Relaxed structures from a DFT study of a free-standing (100) film of 6 cation layers cut from antipolar orthorhombic (Pbca) ZrO2; indexed on a 10.1 × 5.3 × 5.1 Å cell, with 2 × (O replaced by 2 F) on each face per 27 Å² cell

They can include metastable forms, forms that only their symmetry keeps from distorting, and reference structures, such as a clean host or a free molecule. Many lattices were held, and may come from another functional. Learned potentials proposed many of the starting structures, and made any amorphous part.

A film (8 F, 20 O and 12 Zr atoms), relaxed in r2SCAN+rVV10:
40
Lattice="5.0853 0 0 0 5.2627 0 0 0 29.1" pbc="T T F"
F 4.697 0.915 7.022
F 2.154 1.706 7.025
F 0.102 3.617 7.185
F 2.646 4.266 7.189
Zr 1.13 0.063 8.128
Zr 3.675 2.557 8.13
O 2.588 0.995 9.329
O 0.046 1.62 9.329
O 0.345 4.27 9.647
O 2.888 3.607 9.651
Zr 3.936 0.091 10.686
Zr 1.394 2.522 10.687
O 0.588 0.771 11.705
O 3.13 1.842 11.706
O 0.527 3.383 12.32
O 3.07 4.493 12.321
Zr 3.821 2.771 13.368
Zr 1.279 5.105 13.367
O 5.062 1.257 14.365
O 2.52 1.357 14.366
O 2.564 3.888 14.735
O 0.022 3.988 14.735
Zr 3.805 0.14 15.733
Zr 1.262 2.474 15.733
O 2.014 0.752 16.78
O 4.556 1.862 16.779
O 1.953 3.402 17.395
O 4.496 4.474 17.394
Zr 3.69 2.722 18.414
Zr 1.147 5.154 18.414
O 4.739 0.976 19.45
O 2.197 1.639 19.453
O 5.038 3.627 19.771
O 2.495 4.251 19.771
Zr 1.41 2.694 20.972
Zr 3.951 5.188 20.971
F 2.438 0.985 21.914
F 4.98 1.635 21.912
F 2.929 3.546 22.078
F 0.386 4.338 22.076
